Relaxed structures: amorphous Zn65Ge25Ga10 oxide

A learned potential made each cell by melting and quenching, and DFT then relaxed it at 0 K.

A cell of the glass, with its volume free (Ga4Ge11O56Zn28), relaxed in r2SCAN+rVV10:
99
Lattice="10.6714 0 0 0 10.6714 0 0 0 10.6714" pbc="T T T"
Zn 2.351 10.644 0.131
Zn 1.801 3.256 0.283
O 8.621 2.124 0.439
Zn 4.287 2.114 0.756
Ga 8.71 6.019 0.986
O 2.4 7.084 0.982
O 7.493 4.696 1.215
O 3.529 3.89 1.303
Ga 4.132 7.187 1.332
O 7.62 7.544 1.352
Zn 0.663 7.493 1.49
O 0.393 3.178 1.585
Ge 5.787 10.243 1.65
O 1.893 0.529 1.808
Zn 8.691 9.161 1.765
Ge 9.583 2.232 1.915
O 5.027 8.7 1.941
O 4.696 0.848 2.109
O 10.214 5.943 2.07
O 7.408 10.597 2.118
O 9.762 0.689 2.7
O 10.272 8.543 2.706
Zn 0.699 4.54 2.94
Ge 4.064 4.492 2.872
O 4.548 6.2 2.897
Zn 6.424 7.383 2.92
Zn 0.628 10.193 2.856
Zn 7.268 4.261 3.062
Zn 3.134 0.733 3.298
O 8.845 3.12 3.279
O 5.47 3.552 3.304
O 2.58 4.14 3.827
O 7.61 6.052 3.789
Zn 9.647 6.963 3.817
Zn 8.166 0.305 4.036
O 6.844 8.943 4.06
O 1.981 10.174 4.289
O 10.561 5.099 4.68
O 3.742 1.919 4.905
Zn 5.749 2.693 5.024
Zn 9.841 3.182 4.955
O 6.713 1.047 5.115
O 0.92 2.321 5.185
O 1.251 7.402 5.25
Zn 2.619 8.643 5.254
O 9.563 10.582 5.384
Ge 2.473 3.106 5.49
Zn 0.699 0.356 5.557
Ge 7.396 6.222 5.58
O 8.885 7.298 5.58
Ge 6.027 8.929 5.579
O 6.593 4.546 5.67
O 4.335 9.407 5.668
Ge 0.878 5.877 5.945
O 5.882 7.181 5.977
Zn 3.744 0.514 6.33
O 2.209 4.739 6.312
Zn 8.983 9.093 6.336
O 8.742 2.9 6.426
O 7.092 9.645 6.788
Ga 6.898 0.875 6.964
O 2.014 10.55 7.011
O 5.967 2.599 7.186
O 2.82 2.531 7.274
O 7.813 5.81 7.316
Ge 6.729 4.251 7.47
O 0.13 5.639 7.552
Zn 4.766 6.848 7.781
O 5.097 0.371 7.943
O 2.886 7.282 8.031
O 9.666 8.35 8.014
Ge 9.126 2.536 8.06
Zn 1.517 4.082 8.11
O 5.322 5.042 8.222
Ga 9.289 6.497 8.207
Zn 2.325 9.065 8.203
O 8.26 0.985 8.333
Zn 1.548 1.235 8.4
Zn 4.419 2.333 8.48
O 0.13 2.62 8.569
O 7.955 3.701 8.776
O 5.884 8.241 8.769
Ge 5.156 9.759 9.179
O 0.936 10.12 9.376
Ge 10.29 8.965 9.549
O 2.348 4.695 9.697
Zn 2.104 6.647 9.719
O 8.502 6.347 9.844
O 3.548 9.517 9.793
O 2.776 1.792 9.969
Zn 4.376 4.702 10.027
O 5.379 2.933 10.097
Zn 6.738 7.163 10.185
O 0.319 7.495 10.186
Zn 8.007 0.512 10.259
O 6.101 10.502 10.519
Zn 7.186 3.42 10.565
O 9.072 9.637 10.568
O 5.035 6.387 10.658

A cell of the glass, with its volume free (Ga4Ge11O56Zn28), relaxed in r2SCAN+rVV10:
99
Lattice="10.7097 0 0 0 10.7097 0 0 0 10.7097" pbc="T T T"
O 9.694 1.889 0.171
Zn 5.335 1.843 0.26
O 7.206 2.332 0.264
O 2.195 0.127 0.407
O 8.271 5.047 0.382
Zn 0.828 1.549 0.5
O 5.516 8.328 0.538
Ge 8.252 0.987 0.71
O 8.902 7.716 1.01
Zn 2.002 4.471 1.054
O 0.331 5.644 1.211
Zn 6.993 7.364 1.289
Zn 4.706 5.233 1.377
Ge 9.331 6.04 1.385
Zn 6.99 3.94 1.552
O 5.519 0.459 1.695
O 5.051 3.284 1.693
O 1.418 2.841 1.839
Zn 1.607 7.163 1.943
O 0.82 8.935 1.905
Ge 5.393 9.45 1.929
O 3.03 5.75 2.108
O 8.783 0.257 2.225
Zn 9.592 9.143 2.192
O 6.343 5.835 2.293
O 3.923 8.905 2.738
O 6.766 8.69 2.839
Zn 4.625 1.846 2.88
Zn 2.171 9.963 2.945
O 7.893 3.044 3.047
O 9.169 5.833 3.145
Zn 0.207 4.803 3.225
O 2.922 1.064 3.278
Zn 9.261 1.692 3.459
Ge 1.569 2.187 3.512
O 0.453 0.616 3.792
O 1.158 6.346 3.901
O 10.654 3.065 3.957
Zn 3.031 6.118 4.057
Zn 6.407 6.613 4.085
O 9.834 8.801 4.19
Ge 7.055 3.362 4.526
Zn 7.394 9.603 4.455
O 5.588 2.386 4.582
O 2.506 3.4 4.556
Zn 10.107 6.935 4.601
O 5.516 10.285 4.569
Ga 4.206 8.904 4.697
O 2.375 9.211 4.817
O 4.514 6.977 4.897
O 8.684 0.33 5.048
Ge 10.337 10.279 4.995
O 6.572 4.932 5.127
O 7.534 7.792 5.427
Ga 5.138 0.97 5.706
O 8.245 2.987 5.819
Zn 10.154 3.532 5.839
O 9.951 5.516 6.024
Ge 2.581 2.782 6.222
O 3.386 1.218 6.273
Zn 2.502 9.899 6.568
O 0.306 10.201 6.561
Zn 8.02 1.263 6.739
O 0.873 2.518 6.697
O 4.445 9.073 6.694
Zn 7.043 4.636 6.927
Zn 4.573 7.109 6.892
O 6.195 0.999 7.177
Ge 7.567 7.636 7.171
O 3.113 3.959 7.403
Ge 10.163 5.852 7.741
O 6.332 6.477 7.652
O 7.416 9.232 7.914
O 0.967 6.69 8.033
Zn 5.541 10.091 8.012
O 8.93 7.033 8.141
Ga 0.367 0.456 8.217
O 9.199 1.041 8.231
O 2.125 10.337 8.358
Zn 1.284 3.536 8.55
O 7.412 3.864 8.52
O 10.207 4.315 8.573
O 3.685 7.006 8.563
Ga 8.672 10.047 9.043
Zn 4.103 3.977 9.12
O 1.314 1.775 9.287
Ge 2.188 6.48 9.266
Zn 8.851 2.956 9.402
O 10.43 9.749 9.386
Ge 2.998 0.611 9.574
O 4.449 10.218 9.581
O 3.963 2.11 9.686
Zn 6.886 5.286 9.657
O 2.226 4.796 9.85
Zn 4.109 8.343 9.971
O 5.11 5.154 10.194
O 7.666 10.332 10.506
O 2.186 7.655 10.586
Zn 1.011 9.264 10.682

A cell of the glass, with its volume free (Ga4Ge11O56Zn28), relaxed in r2SCAN+rVV10:
99
Lattice="10.7346 0 0 0 10.7346 0 0 0 10.7346" pbc="T T T"
Ge 1.792 9.324 0.017
O 3.88 6.088 0.115
O 8.012 9.894 0.122
Zn 1.5 1.69 0.205
Zn 5.522 5.147 0.152
O 6.001 3.332 0.39
O 6.524 6.84 0.369
O 2.893 3.164 0.474
O 2.526 0.056 0.59
Zn 7.888 3.394 0.686
O 4.31 8.593 0.946
O 5.428 0.504 0.988
Zn 4.512 2.335 1.148
O 0.283 4.635 1.073
O 1.744 7.986 1.151
O 9.217 7.007 1.327
Ga 3.261 6.866 1.655
Ge 9.777 5.478 1.928
O 0.816 1.857 2.042
Ge 5.012 9.825 1.953
Zn 1.887 3.743 2.07
Zn 8.256 10.087 2.055
O 8.433 4.351 2.236
Zn 6.512 7.256 2.273
Zn 2.571 0.69 2.546
O 2.309 5.622 2.636
Zn 0.625 8.595 2.612
O 6.545 9.287 2.711
O 3.546 2.269 2.805
O 4.656 6.916 3.125
O 9.578 9.116 3.057
O 8.832 0.982 3.199
Ga 10.711 0.88 3.331
O 4.082 10.096 3.448
O 10.293 6.114 3.548
O 1.313 10.28 3.472
O 5.423 4.281 3.804
Zn 7.364 4.609 3.835
O 7.5 6.605 3.85
Ga 9.098 7.589 3.923
O 1.025 4.029 4.026
O 1.578 7.714 4.091
Ge 1.384 5.934 4.206
O 6.283 1.361 4.308
Zn 4.687 2.506 4.273
Ge 4.553 5.696 4.418
Ge 7.997 1.65 4.628
Zn 2.644 9.199 4.569
Zn 5.745 10.186 4.644
O 8.347 3.335 4.99
O 0.245 1.515 5.064
Ge 1.467 2.786 5.179
O 2.968 5.556 5.189
O 3.136 2.384 5.535
O 8.85 8.196 5.671
O 5.944 8.606 5.8
O 5.501 5.876 5.94
O 0.454 6.001 5.935
Zn 7.163 7.026 5.862
O 8.191 0.543 6.018
Zn 9.789 4.37 5.956
Zn 9.49 9.925 6.352
O 4.896 0.101 6.489
O 3.111 8.96 6.529
O 0.815 3.525 6.669
O 8.545 5.711 6.776
Zn 1.856 5.271 6.943
Zn 9.915 7.183 7.042
O 0.253 8.921 7.077
Zn 6.667 0.414 7.241
Zn 3.536 1.356 7.153
Ge 4.925 9.025 7.188
O 1.736 0.53 7.547
Ge 1.785 9.524 7.605
Zn 0.4 1.952 7.748
Ga 4.797 5.699 7.655
O 9.195 2.774 7.876
O 3.185 5.02 8.148
Zn 7.979 4.634 8.22
O 4.77 7.489 8.169
O 9.282 0.006 8.516
O 6.01 9.67 8.501
O 6.056 4.778 8.657
O 3.996 2.163 8.759
O 6.913 1.463 8.904
O 9.141 7.867 8.999
Ge 8.674 1.623 9.074
O 2.359 8.864 9.147
Zn 5.611 2.942 9.173
O 0.934 2.723 9.421
Zn 2.801 3.613 9.379
Ge 9.328 9.423 9.774
O 8.668 4.77 10.005
Zn 4.934 7.627 10.081
Zn 6.27 10.634 10.119
Zn 10.344 3.806 10.218
Zn 8.328 6.684 10.371
O 0.073 9.794 10.644
O 9.093 2.042 10.701

A cell of the glass, with its volume free (Ga6Ge10O57Zn28), relaxed in r2SCAN+rVV10:
101
Lattice="10.7857 0 0 0 10.7857 0 0 0 10.7857" pbc="T T T"
O 9.319 5.806 0.191
O 1.342 6.147 0.329
Zn 6.218 6.733 0.446
O 6.206 4.749 0.585
Ga 0.672 1.613 0.707
Zn 3.549 2.997 0.892
O 10.23 8.385 0.998
Ge 6.116 1.529 1.121
Ge 10.634 6.701 1.083
O 10.416 3.027 1.173
O 3.466 7.723 1.505
O 6.569 10.59 1.716
Zn 3.109 0.115 1.772
Zn 2.66 6.033 1.948
Zn 10.746 9.987 1.896
O 2.61 4.141 2.036
O 4.516 1.486 2.075
O 1.305 0.738 2.246
O 6.994 2.646 2.162
Ge 6.719 4.606 2.317
O 6.566 6.51 2.322
Zn 8.993 2.695 2.579
Zn 0.809 4.026 2.591
O 0.044 5.946 2.643
O 9.251 0.615 2.701
O 8.4 4.533 2.888
Ge 7.693 10.655 3.054
Zn 3.998 8.229 3.246
O 5.35 4.389 3.444
O 3.559 10.073 3.509
O 8.325 9.057 3.726
Zn 7.156 7.406 3.845
Zn 4.876 0.702 3.909
O 10.676 2.919 3.902
O 2.9 6.64 3.913
Zn 0.373 1.078 3.978
O 0.396 9.519 3.956
Zn 9.482 5.58 4.096
Zn 4.677 5.918 4.294
O 6.745 0.433 4.419
O 5.361 7.791 4.65
Zn 2.21 9.734 4.837
Ge 9.69 9.401 4.895
Zn 5.121 3.385 5.12
O 7.88 6.17 5.151
O 4.067 1.771 5.323
O 0.206 5.465 5.35
Zn 2.124 5.887 5.496
O 9.478 0.25 5.593
O 1.481 0.639 5.654
O 6.852 3.071 5.684
Zn 0.229 3.566 5.72
Zn 7.795 1.469 5.79
O 4.033 4.929 6.007
O 9.698 8.242 6.16
Ge 2.725 1.681 6.416
Ga 4.943 8.235 6.399
O 3.275 9.113 6.39
O 9.302 3.272 6.543
Zn 7.612 4.581 6.513
Zn 7.916 7.461 6.588
O 1.878 3.191 6.683
Zn 10.524 6.523 6.927
Zn 10.779 0.343 7.073
O 6.598 8.697 7.137
O 1.654 6.763 7.252
O 8.743 5.9 7.62
Ge 4.465 5.278 7.731
O 4.614 7.018 7.726
Ga 2.124 8.503 7.721
O 8.078 1.317 7.886
O 3.035 1.138 8.063
O 5.99 4.479 8.071
Ge 9.277 2.657 8.16
O 0.86 9.796 8.159
O 10.776 1.784 8.433
Zn 1.784 3.241 8.723
O 0.456 4.693 8.929
O 3.195 4.861 8.909
O 5.88 10.589 8.939
O 10.361 7.429 9.029
Ga 6.551 8.675 9.027
Ga 1.708 6.102 9.221
Ge 7.487 0.418 9.293
Ge 8.951 6.421 9.311
O 8.556 3.689 9.369
O 2.488 7.878 9.419
O 8.269 9.641 9.387
Zn 1.711 0.259 9.457
Zn 4.364 0.859 9.453
O 7.376 7.055 9.615
Zn 6.542 3.719 9.784
Zn 10.195 9.229 9.775
O 2.084 2.202 10.436
Zn 10.209 4.106 10.441
O 5.391 8.264 10.394
O 5.094 2.327 10.541
O 0.12 0.014 10.739
O 7.514 1.485 10.655
Ga 3.629 8.543 10.681
O 3.255 10.385 10.66

A cell of the glass, with its volume free (Ga4Ge11O57Zn29), relaxed in r2SCAN+rVV10:
101
Lattice="10.8345 0 0 0 10.8345 0 0 0 10.8345" pbc="T T T"
O 7.971 8.103 0.028
Zn 8.135 4.713 0.292
Zn 5.996 7.68 0.26
O 0.476 7.059 0.395
O 0.295 3.853 0.482
O 7.751 0.015 0.574
O 6.248 4.214 0.563
O 10.418 9.487 0.949
Ge 10.26 2.425 1.042
O 3.195 6.305 1.006
Ga 9.553 7.853 1.058
O 5.39 1.595 1.3
O 9.088 6.001 1.281
O 8.562 2.881 1.356
O 2.654 9.581 1.371
Zn 4.776 5.134 1.489
O 5.451 9.227 1.453
Zn 0.024 5.249 1.899
Zn 1.896 7.614 1.878
Zn 6.496 0.05 2.089
Zn 6.726 2.996 2.121
O 5.874 6.618 2.084
Zn 9.422 10.627 2.051
O 10.75 1.378 2.371
Ge 4.109 9.567 2.515
Zn 7.66 6.654 2.644
Zn 4.06 1.808 2.771
O 4.845 3.67 2.931
O 8.931 8.232 2.899
O 0.99 4.011 3.118
O 0.771 6.724 3.145
O 4.812 0.046 3.446
O 8.115 0.21 3.432
Ga 0.942 2.276 3.642
O 3.455 8.36 3.619
Zn 4.947 7.027 3.763
O 2.552 1.477 3.868
O 8.734 5.647 3.875
O 7.544 2.996 4.027
Zn 10.052 7.156 4.203
Zn 7.872 9.286 4.205
Zn 1.682 5.392 4.289
O 3.648 5.656 4.453
Ge 4.651 4.215 4.616
O 6.51 7.861 4.569
Zn 8.664 1.576 4.757
Ge 7.865 4.519 4.828
O 10.626 2.221 5.15
O 6.162 5.082 5.114
Zn 3.512 1.028 5.595
O 4.355 2.881 5.641
Zn 3.298 8.7 5.646
O 9.832 7.612 6.022
O 1.237 4.659 6.097
O 1.843 7.561 6.201
O 7.618 9.573 6.176
O 8.785 4.537 6.3
Ge 6.579 8.163 6.339
Ge 0.664 3.046 6.497
O 0.014 10.337 6.712
O 3.013 10.295 6.663
O 8.033 1.533 6.764
O 4.901 8.346 6.788
Ga 0.388 8.531 6.81
O 5.14 0.791 7.01
O 2.099 2.09 6.98
Zn 2.469 5.977 7.028
Zn 5.829 5.471 7.142
Zn 8.985 10.547 7.138
Zn 9.122 6.279 7.201
O 7.202 6.788 7.263
O 4.041 5.071 7.467
Ge 6.423 1.778 7.553
Zn 3.648 3.173 7.605
Zn 1.553 0.277 7.653
Zn 8.591 3.297 7.718
O 6.389 3.561 7.751
O 10.532 2.86 7.914
Zn 4.744 9.941 8.032
O 0.298 8.383 8.687
O 10.162 5.768 8.795
O 8.876 10.197 9.015
O 2.052 5.984 9.147
O 6.586 1.306 9.289
O 6.123 9.117 9.3
O 4.157 2.957 9.498
Zn 10.504 3.929 9.5
Ge 0.494 6.868 9.483
O 8.493 3.639 9.592
Zn 5.578 4.287 9.563
O 1.521 10.735 9.607
O 3.149 8.342 9.714
O 4.158 0.001 9.879
O 5.101 6.262 9.88
Zn 10.534 10.324 10.04
Ge 3.411 6.644 10.114
Ge 7.579 9.662 10.054
Ga 4.996 1.565 10.321
Zn 8.175 1.777 10.32
Ge 2.802 9.91 10.425
O 10.111 1.412 10.469

A cell of the glass, with its volume free (Ga4Ge11O56Zn28), relaxed in r2SCAN+rVV10:
99
Lattice="10.7018 0 0 0 10.7018 0 0 0 10.7018" pbc="T T T"
O 5.074 2.065 0.112
Zn 6.783 1.087 0.204
Zn 9.783 1.607 0.236
Zn 0.067 9.023 0.197
O 2.298 0.055 0.357
O 0.064 3.302 0.436
O 4.456 8.341 0.425
O 2.87 3.355 0.608
Ge 4.641 3.723 0.662
Ga 9.244 4.565 0.708
Ge 1.381 4.493 0.921
O 10.645 5.705 1.192
Zn 6.017 9.03 1.217
Zn 3.158 9.339 1.273
Zn 2.613 1.609 1.375
O 7.807 6.039 1.384
Ge 8.783 7.536 1.745
O 6.472 0.157 2.012
O 9.04 1.15 2.014
O 10.034 9.053 1.966
O 8.257 3.767 2.112
O 5.095 4.311 2.236
O 7.344 8.403 2.47
Zn 8.336 10.156 2.598
O 1.8 4.598 2.674
Zn 6.846 5.002 2.765
O 4.129 1.267 3.006
O 1.672 1.627 3.087
Ge 8.399 2.359 3.103
Zn 0.478 5.881 3.215
O 3.235 9.547 3.207
O 9.541 7.034 3.341
O 1.431 7.641 3.363
Ge 5.731 0.779 3.491
O 4.524 7.269 3.68
Ga 10.682 8.793 3.751
Ge 2.701 0.437 3.943
O 6.852 2.097 3.9
Zn 4.336 5.232 3.943
Zn 2.091 3.277 4.136
Ge 2.974 7.955 4.176
O 9.664 2.476 4.301
Zn 6.168 8.245 4.344
O 9.196 9.918 4.333
O 1.103 10.252 4.483
O 6.299 5.559 4.569
O 5.783 10.223 4.717
Zn 10.492 0.89 4.916
O 3.763 3.709 4.9
Zn 8.756 6.285 4.945
O 8.326 4.341 5.165
O 10.651 5.264 5.165
O 2.703 6.376 5.33
O 7.825 7.978 5.459
O 3.239 0.767 5.599
O 0.886 2.695 5.727
Ge 9.986 3.652 5.712
O 3.037 8.737 5.841
O 10.607 8.306 5.865
Ge 6.815 4.789 6.14
Ge 9.012 9.265 6.065
Zn 0.969 6.532 6.204
Zn 1.401 9.64 6.369
Zn 4.532 10.103 6.351
Ga 3.994 7.012 6.547
O 5.429 8.211 6.543
O 9.496 0.247 6.557
Zn 4.433 3.486 6.637
Zn 2.147 1.851 6.934
O 5.099 5.466 6.917
O 6.497 3.306 7.065
O 7.861 5.93 7.143
Ga 7.02 7.607 7.328
O 9.607 3.514 7.446
O 8.356 8.868 7.742
O 1.355 0.207 7.795
O 3.46 2.675 8.035
O 0.515 6.291 8.09
Zn 9.541 5.353 8.238
Zn 10.175 0.468 8.269
O 3.264 6.926 8.303
O 4.227 10.343 8.388
Zn 7.854 3.122 8.481
Zn 4.761 5.783 8.856
O 6.201 7.281 9.019
Zn 4.358 1.459 9.126
Ge 1.763 6.776 9.245
Zn 2.395 10.146 9.235
Zn 5.151 8.935 9.376
Zn 8.343 9.41 9.629
O 8.474 4.806 9.734
O 1.513 8.407 9.827
O 8.144 1.97 9.922
O 9.967 10.58 10.022
O 5.452 4.796 10.248
O 6.644 9.961 10.22
Zn 7.124 6.151 10.257
O 2.194 5.583 10.425
O 8.996 7.849 10.674
